Relaxed structures from a DFT study of CH3C(CH2)NCCH2 adsorbed on Si-terminated CoSi2(111)

They can include metastable forms and reference structures, such as a clean host or a free molecule. Learned potentials proposed many of the starting structures, and made any amorphous part.

A slab (C5Co36H7NSi72), relaxed in rev-vdW-DF2 with the first 54 atoms held:
121
Lattice="11.3475 0 0 -5.6737 9.8272 0 0 0 30" pbc="T T F"
Si 0 2.184 6
Si 3.783 2.184 6
Si 7.565 2.184 6
Si -1.891 5.46 6
Si 1.891 5.46 6
Si 5.674 5.46 6
Si -3.782 8.735 6
Si 0 8.735 6
Si 3.783 8.735 6
Co 1.891 1.092 6.772
Co 5.674 1.092 6.772
Co 9.456 1.092 6.772
Co 0 4.368 6.772
Co 3.783 4.368 6.772
Co 7.565 4.368 6.772
Co -1.891 7.643 6.772
Co 1.891 7.643 6.772
Co 5.674 7.643 6.772
Si 0 0 7.544
Si 3.783 0 7.544
Si 7.565 0 7.544
Si -1.891 3.276 7.544
Si 1.891 3.276 7.544
Si 5.674 3.276 7.544
Si -3.783 6.552 7.544
Si 0 6.552 7.544
Si 3.783 6.552 7.544
Si 1.891 1.092 9.088
Si 5.674 1.092 9.088
Si 9.456 1.092 9.088
Si 0 4.368 9.088
Si 3.783 4.368 9.088
Si 7.565 4.368 9.088
Si -1.891 7.643 9.088
Si 1.891 7.643 9.088
Si 5.674 7.643 9.088
Co 0 0 9.861
Co 3.783 0 9.861
Co 7.565 0 9.861
Co -1.891 3.276 9.861
Co 1.891 3.276 9.861
Co 5.674 3.276 9.861
Co -3.783 6.552 9.861
Co 0 6.552 9.861
Co 3.783 6.552 9.861
Si 0 2.184 10.633
Si 3.783 2.184 10.633
Si 7.565 2.184 10.633
Si -1.891 5.46 10.633
Si 1.891 5.46 10.633
Si 5.674 5.46 10.633
Si -3.782 8.735 10.633
Si 0 8.735 10.633
Si 3.783 8.735 10.633
Si -1.868 3.261 12.192
Si 1.918 3.253 12.189
Si 5.702 3.256 12.19
Si -3.75 6.537 12.195
Si 0.023 6.535 12.184
Si 3.811 6.534 12.191
Si -5.643 9.806 12.191
Si -1.865 9.804 12.183
Si 1.913 9.806 12.195
Co 0.018 2.166 12.926
Co 3.812 2.165 12.943
Co 7.588 2.168 12.938
Co -1.866 5.44 12.944
Co 1.917 5.439 12.939
Co 5.699 5.442 12.938
Co -3.76 8.721 12.946
Co 3.811 8.719 12.937
Co 0.02 8.717 12.959
Si 1.913 1.081 13.691
Si 5.692 1.073 13.708
Si 9.474 1.079 13.708
Si 0.02 4.357 13.7
Si 3.807 4.355 13.7
Si 7.587 4.355 13.714
Si -1.876 7.628 13.718
Si 1.909 7.627 13.683
Si 5.699 7.63 13.715
Si 0.012 2.178 15.233
Si 1.928 5.427 15.249
Si 5.691 5.444 15.245
Si 3.809 8.724 15.249
Si 3.797 2.188 15.256
Si 7.579 2.167 15.253
Si -1.87 5.45 15.265
Si -3.745 8.738 15.272
Si -0.018 8.704 15.284
Co 1.897 1.1 15.979
Co 5.678 1.069 16.009
Co 9.476 1.083 16.014
Co 7.585 4.348 16.025
Co 0.015 4.353 16
Co 3.811 4.358 16.012
Co 1.906 7.624 15.967
Co 5.701 7.642 16.023
Co -1.903 7.611 16.078
Si 1.909 9.817 16.637
Si 0.008 0.005 16.679
Si -1.873 3.259 16.682
Si 1.897 3.271 16.676
Si 5.688 3.257 16.689
Si 0.066 6.495 16.719
Si 7.53 6.504 16.671
Si 3.802 6.55 16.66
Si 3.774 0.07 16.778
C -1.529 7.819 17.93
N -0.502 7.077 18.37
C -2.038 9.042 18.559
H -3.125 9.035 18.729
H 1.703 5.748 19.183
H 2.061 7.473 19.348
H -1.49 9.429 19.429
C 0 6.956 19.691
C 1.462 6.651 19.772
H -1.889 7.195 20.647
H 1.766 6.479 20.811
C -0.816 7.041 20.754
H -0.414 6.933 21.76

A slab (C5Co36H7NSi72), relaxed in rev-vdW-DF2 with the first 54 atoms held:
121
Lattice="11.3475 0 0 -5.6737 9.8272 0 0 0 30" pbc="T T F"
Si 0 2.184 6
Si 3.783 2.184 6
Si 7.565 2.184 6
Si -1.891 5.46 6
Si 1.891 5.46 6
Si 5.674 5.46 6
Si -3.782 8.735 6
Si 0 8.735 6
Si 3.783 8.735 6
Co 1.891 1.092 6.772
Co 5.674 1.092 6.772
Co 9.456 1.092 6.772
Co 0 4.368 6.772
Co 3.783 4.368 6.772
Co 7.565 4.368 6.772
Co -1.891 7.643 6.772
Co 1.891 7.643 6.772
Co 5.674 7.643 6.772
Si 0 0 7.544
Si 3.783 0 7.544
Si 7.565 0 7.544
Si -1.891 3.276 7.544
Si 1.891 3.276 7.544
Si 5.674 3.276 7.544
Si -3.783 6.552 7.544
Si 0 6.552 7.544
Si 3.783 6.552 7.544
Si 1.891 1.092 9.088
Si 5.674 1.092 9.088
Si 9.456 1.092 9.088
Si 0 4.368 9.088
Si 3.783 4.368 9.088
Si 7.565 4.368 9.088
Si -1.891 7.643 9.088
Si 1.891 7.643 9.088
Si 5.674 7.643 9.088
Co 0 0 9.861
Co 3.783 0 9.861
Co 7.565 0 9.861
Co -1.891 3.276 9.861
Co 1.891 3.276 9.861
Co 5.674 3.276 9.861
Co -3.783 6.552 9.861
Co 0 6.552 9.861
Co 3.783 6.552 9.861
Si 0 2.184 10.633
Si 3.783 2.184 10.633
Si 7.565 2.184 10.633
Si -1.891 5.46 10.633
Si 1.891 5.46 10.633
Si 5.674 5.46 10.633
Si -3.782 8.735 10.633
Si 0 8.735 10.633
Si 3.783 8.735 10.633
Si 0.028 0.012 12.19
Si -1.864 3.264 12.182
Si 1.915 3.265 12.192
Si 5.704 3.264 12.187
Si -3.746 6.523 12.195
Si 0.022 6.526 12.182
Si 3.789 6.527 12.194
Si -1.863 9.811 12.186
Si 1.923 9.807 12.185
Co 3.815 2.172 12.929
Co 7.591 2.164 12.936
Co 5.687 5.448 12.934
Co -3.764 8.721 12.919
Co 0.026 8.717 12.939
Co 3.82 8.724 12.922
Co 0.02 2.201 12.968
Co -1.854 5.429 12.986
Co 1.894 5.433 12.973
Si 1.909 1.084 13.676
Si 5.691 1.075 13.696
Si 9.477 1.083 13.699
Si 3.792 4.355 13.716
Si 7.576 4.353 13.683
Si -1.874 7.629 13.668
Si 1.914 7.634 13.671
Si 5.694 7.631 13.7
Si 0.018 4.366 13.815
Si 3.826 2.162 15.227
Si 7.548 2.151 15.233
Si 5.674 5.45 15.247
Si -3.779 8.731 15.229
Si 3.824 8.746 15.228
Si -0.002 2.206 15.279
Si -1.846 5.418 15.317
Si 1.889 5.455 15.303
Si 0.02 8.719 15.26
Co -1.897 7.634 15.935
Co 1.945 7.655 15.941
Co 1.907 1.09 15.958
Co 5.685 1.069 16.014
Co 9.472 1.099 16
Co 7.558 4.34 15.963
Co 3.785 4.355 16.028
Co 5.688 7.638 16.012
Co 0.043 4.372 16.262
Si -3.774 6.536 16.636
Si -1.903 9.812 16.644
Si 1.921 9.818 16.648
Si 0.017 0.001 16.661
Si 1.953 3.227 16.652
Si 5.676 3.267 16.676
Si 0.032 6.649 16.73
Si 3.801 6.556 16.671
Si 9.342 3.217 16.776
C -0.96 4.091 18.08
C 0.399 3.607 18.256
H 0.468 2.51 18.352
C 0.044 6.808 18.653
N -1.564 4.982 18.938
H 0.118 7.874 18.918
H 1.001 4.129 19.012
H 0.972 6.309 18.982
C -1.166 6.17 19.245
H -2.329 7.901 19.682
C -1.992 6.981 20.193
H -2.866 6.414 20.535
H -1.39 7.304 21.057

A slab (C5Co36H7NSi72), relaxed in rev-vdW-DF2 with the first 54 atoms held:
121
Lattice="11.3475 0 0 -5.6737 9.8272 0 0 0 30" pbc="T T F"
Si 0 2.184 6
Si 3.783 2.184 6
Si 7.565 2.184 6
Si -1.891 5.46 6
Si 1.891 5.46 6
Si 5.674 5.46 6
Si -3.782 8.735 6
Si 0 8.735 6
Si 3.783 8.735 6
Co 1.891 1.092 6.772
Co 5.674 1.092 6.772
Co 9.456 1.092 6.772
Co 0 4.368 6.772
Co 3.783 4.368 6.772
Co 7.565 4.368 6.772
Co -1.891 7.643 6.772
Co 1.891 7.643 6.772
Co 5.674 7.643 6.772
Si 0 0 7.544
Si 3.783 0 7.544
Si 7.565 0 7.544
Si -1.891 3.276 7.544
Si 1.891 3.276 7.544
Si 5.674 3.276 7.544
Si -3.783 6.552 7.544
Si 0 6.552 7.544
Si 3.783 6.552 7.544
Si 1.891 1.092 9.088
Si 5.674 1.092 9.088
Si 9.456 1.092 9.088
Si 0 4.368 9.088
Si 3.783 4.368 9.088
Si 7.565 4.368 9.088
Si -1.891 7.643 9.088
Si 1.891 7.643 9.088
Si 5.674 7.643 9.088
Co 0 0 9.861
Co 3.783 0 9.861
Co 7.565 0 9.861
Co -1.891 3.276 9.861
Co 1.891 3.276 9.861
Co 5.674 3.276 9.861
Co -3.783 6.552 9.861
Co 0 6.552 9.861
Co 3.783 6.552 9.861
Si 0 2.184 10.633
Si 3.783 2.184 10.633
Si 7.565 2.184 10.633
Si -1.891 5.46 10.633
Si 1.891 5.46 10.633
Si 5.674 5.46 10.633
Si -3.782 8.735 10.633
Si 0 8.735 10.633
Si 3.783 8.735 10.633
Si 0.034 0.007 12.189
Si -1.846 3.256 12.188
Si 1.917 3.266 12.187
Si 5.686 3.264 12.192
Si -3.77 6.53 12.195
Si 0.018 6.527 12.189
Si 3.794 6.528 12.192
Si -1.879 9.816 12.187
Si 1.929 9.818 12.18
Co 3.79 2.171 12.948
Co 7.596 2.178 12.919
Co -1.87 5.431 12.943
Co -3.771 8.721 12.948
Co 0.031 8.726 12.899
Co 3.823 8.724 12.922
Co 0.048 2.188 12.995
Co 1.895 5.436 12.96
Co 5.672 5.443 12.953
Si 5.691 1.085 13.682
Si 9.482 1.086 13.691
Si 7.57 4.356 13.705
Si -1.869 7.632 13.671
Si 1.92 7.638 13.686
Si 5.685 7.629 13.732
Si 1.917 1.069 13.761
Si 3.777 4.347 13.754
Si 0.011 4.367 13.775
Si 7.564 2.163 15.216
Si -1.911 5.441 15.242
Si 0.067 8.736 15.172
Si 3.799 8.743 15.222
Si 0.046 2.172 15.287
Si 3.817 2.157 15.255
Si 5.637 5.448 15.274
Si 1.899 5.471 15.27
Si -3.79 8.693 15.252
Co 5.709 1.076 15.989
Co 9.488 1.107 15.979
Co 7.535 4.354 16.006
Co -1.873 7.622 15.955
Co 1.942 7.658 15.997
Co 1.994 1.009 16.137
Co 3.742 4.319 16.091
Co -0.003 4.439 16.144
Co 5.67 7.652 16.059
Si 0.033 6.704 16.621
Si -1.755 9.75 16.614
Si 7.603 0.014 16.675
Si 5.673 3.249 16.714
Si 9.39 3.258 16.67
Si -3.776 6.545 16.668
Si 3.791 6.532 16.72
Si 1.836 3.247 16.761
Si 5.582 9.801 16.853
C 1.143 0.952 17.941
H -0.018 4.697 17.922
C 2.474 0.463 18.199
N 0.89 2.346 18.209
C -0.853 3.943 18.211
H -3.16 9.224 18.465
C -0.261 2.731 18.736
H 3.11 1.107 18.822
H -1.553 4.497 18.85
H 9.37 1.597 19.343
C -0.995 1.902 19.739
H -0.43 1.005 20.016
H -1.177 2.513 20.638

A slab (C5Co36H7NSi72), relaxed in rev-vdW-DF2 with the first 54 atoms held:
121
Lattice="11.3475 0 0 -5.6737 9.8272 0 0 0 30" pbc="T T F"
Si 0 2.184 6
Si 3.783 2.184 6
Si 7.565 2.184 6
Si -1.891 5.46 6
Si 1.891 5.46 6
Si 5.674 5.46 6
Si -3.782 8.735 6
Si 0 8.735 6
Si 3.783 8.735 6
Co 1.891 1.092 6.772
Co 5.674 1.092 6.772
Co 9.456 1.092 6.772
Co 0 4.368 6.772
Co 3.783 4.368 6.772
Co 7.565 4.368 6.772
Co -1.891 7.643 6.772
Co 1.891 7.643 6.772
Co 5.674 7.643 6.772
Si 0 0 7.544
Si 3.783 0 7.544
Si 7.565 0 7.544
Si -1.891 3.276 7.544
Si 1.891 3.276 7.544
Si 5.674 3.276 7.544
Si -3.783 6.552 7.544
Si 0 6.552 7.544
Si 3.783 6.552 7.544
Si 1.891 1.092 9.088
Si 5.674 1.092 9.088
Si 9.456 1.092 9.088
Si 0 4.368 9.088
Si 3.783 4.368 9.088
Si 7.565 4.368 9.088
Si -1.891 7.643 9.088
Si 1.891 7.643 9.088
Si 5.674 7.643 9.088
Co 0 0 9.861
Co 3.783 0 9.861
Co 7.565 0 9.861
Co -1.891 3.276 9.861
Co 1.891 3.276 9.861
Co 5.674 3.276 9.861
Co -3.783 6.552 9.861
Co 0 6.552 9.861
Co 3.783 6.552 9.861
Si 0 2.184 10.633
Si 3.783 2.184 10.633
Si 7.565 2.184 10.633
Si -1.891 5.46 10.633
Si 1.891 5.46 10.633
Si 5.674 5.46 10.633
Si -3.782 8.735 10.633
Si 0 8.735 10.633
Si 3.783 8.735 10.633
Si 3.793 0.011 12.188
Si -1.865 3.258 12.186
Si 1.921 3.261 12.194
Si 5.689 3.271 12.181
Si 0.044 6.503 12.189
Si 3.811 6.527 12.182
Si 7.572 6.525 12.196
Si -5.647 9.815 12.186
Si 1.909 9.808 12.179
Co 0.021 2.17 12.941
Co 7.585 2.168 12.933
Co -1.862 5.438 12.932
Co -3.76 8.727 12.935
Co 0 8.703 12.892
Co 3.806 8.725 12.933
Co 3.801 2.199 12.978
Co 1.943 5.422 12.983
Co 5.674 5.436 12.998
Si 5.689 1.07 13.64
Si 1.903 7.633 13.635
Si 1.91 1.085 13.717
Si 9.477 1.088 13.69
Si 0.026 4.354 13.717
Si 7.582 4.352 13.684
Si -1.886 7.622 13.688
Si 5.688 7.637 13.688
Si 3.808 4.352 13.838
Si 7.591 2.162 15.243
Si -1.868 5.439 15.242
Si -3.773 8.729 15.246
Si -0.029 8.694 15.184
Si 3.792 8.775 15.233
Si 0.023 2.179 15.25
Si 3.812 2.207 15.31
Si 1.96 5.442 15.311
Si 5.658 5.441 15.334
Co 5.686 1.02 15.895
Co 1.866 7.671 15.891
Co 1.921 1.086 16.026
Co 9.48 1.106 16.006
Co 0.037 4.374 16.025
Co 7.582 4.358 15.966
Co -1.9 7.615 16
Co 5.674 7.653 15.976
Co 3.83 4.337 16.299
Si 0.005 6.569 16.639
Si -1.87 9.788 16.639
Si 1.898 9.817 16.615
Si 0.014 0.003 16.673
Si 5.785 3.132 16.709
Si 1.837 3.226 16.708
Si -1.871 3.289 16.669
Si 7.558 6.542 16.651
Si 3.731 6.718 16.679
N 4.165 4.778 18.246
C 3.514 6.019 18.416
C 5.654 2.995 18.632
H 4.952 2.162 18.812
H 6.61 2.763 19.123
C 5.059 4.278 19.056
C 2.708 6.351 19.435
H 2.172 7.3 19.42
C 5.561 4.976 20.278
H 6.663 4.965 20.255
H 2.529 5.673 20.273
H 5.202 6.008 20.35
H 5.26 4.428 21.186

A slab (C5Co36H7NSi72), relaxed in rev-vdW-DF2 with the first 54 atoms held:
121
Lattice="11.3475 0 0 -5.6737 9.8272 0 0 0 30" pbc="T T F"
Si 0 2.184 6
Si 3.783 2.184 6
Si 7.565 2.184 6
Si -1.891 5.46 6
Si 1.891 5.46 6
Si 5.674 5.46 6
Si -3.782 8.735 6
Si 0 8.735 6
Si 3.783 8.735 6
Co 1.891 1.092 6.772
Co 5.674 1.092 6.772
Co 9.456 1.092 6.772
Co 0 4.368 6.772
Co 3.783 4.368 6.772
Co 7.565 4.368 6.772
Co -1.891 7.643 6.772
Co 1.891 7.643 6.772
Co 5.674 7.643 6.772
Si 0 0 7.544
Si 3.783 0 7.544
Si 7.565 0 7.544
Si -1.891 3.276 7.544
Si 1.891 3.276 7.544
Si 5.674 3.276 7.544
Si -3.783 6.552 7.544
Si 0 6.552 7.544
Si 3.783 6.552 7.544
Si 1.891 1.092 9.088
Si 5.674 1.092 9.088
Si 9.456 1.092 9.088
Si 0 4.368 9.088
Si 3.783 4.368 9.088
Si 7.565 4.368 9.088
Si -1.891 7.643 9.088
Si 1.891 7.643 9.088
Si 5.674 7.643 9.088
Co 0 0 9.861
Co 3.783 0 9.861
Co 7.565 0 9.861
Co -1.891 3.276 9.861
Co 1.891 3.276 9.861
Co 5.674 3.276 9.861
Co -3.783 6.552 9.861
Co 0 6.552 9.861
Co 3.783 6.552 9.861
Si 0 2.184 10.633
Si 3.783 2.184 10.633
Si 7.565 2.184 10.633
Si -1.891 5.46 10.633
Si 1.891 5.46 10.633
Si 5.674 5.46 10.633
Si -3.782 8.735 10.633
Si 0 8.735 10.633
Si 3.783 8.735 10.633
Si -1.864 3.259 12.191
Si 1.926 3.258 12.195
Si 5.697 3.26 12.184
Si -3.76 6.529 12.194
Si 0.029 6.525 12.192
Si 3.806 6.529 12.185
Si -5.645 9.81 12.189
Si -1.86 9.813 12.191
Si 1.913 9.812 12.189
Co 0.024 2.167 12.939
Co 3.811 2.164 12.945
Co 7.588 2.174 12.942
Co -1.868 5.44 12.94
Co 1.915 5.441 12.947
Co -3.752 8.724 12.935
Co 0.023 8.71 12.926
Co 3.803 8.723 12.939
Co 5.693 5.44 12.956
Si 1.917 1.085 13.717
Si 5.697 1.076 13.693
Si 9.478 1.084 13.701
Si 3.8 4.348 13.726
Si 0.02 4.354 13.716
Si 7.578 4.355 13.711
Si -1.871 7.627 13.708
Si 1.915 7.626 13.703
Si 5.692 7.631 13.671
Si 0.018 2.168 15.249
Si -3.749 8.736 15.247
Si 0.025 8.711 15.234
Si 3.795 8.751 15.248
Si 3.827 2.184 15.272
Si 7.599 2.159 15.254
Si -1.883 5.442 15.254
Si 1.91 5.443 15.268
Si 5.659 5.427 15.277
Co 5.693 7.645 15.946
Co 1.926 1.087 16.027
Co 5.707 1.059 15.981
Co 9.483 1.091 16.013
Co 7.557 4.35 16.016
Co 0.007 4.361 16.026
Co -1.867 7.63 16.014
Co 1.91 7.625 16.005
Co 3.765 4.344 16.087
Si -3.771 6.552 16.633
Si 1.847 3.246 16.673
Si -1.89 3.275 16.692
Si 0.009 6.55 16.688
Si 3.799 6.613 16.696
Si -5.65 9.815 16.676
Si -1.866 9.807 16.677
Si 1.908 9.809 16.676
Si 5.738 3.2 16.787
C 4.207 4.592 17.939
N 4.19 5.871 18.332
H 4.267 2.57 18.629
C 4.894 3.473 18.575
H 3.528 8.28 19.314
H 5.48 3.632 19.487
H 6.566 5.519 19.549
C 4.663 6.477 19.532
C 5.874 6.205 20.037
C 3.717 7.502 20.074
H 2.74 7.052 20.313
H 6.213 6.706 20.943
H 4.126 7.983 20.971
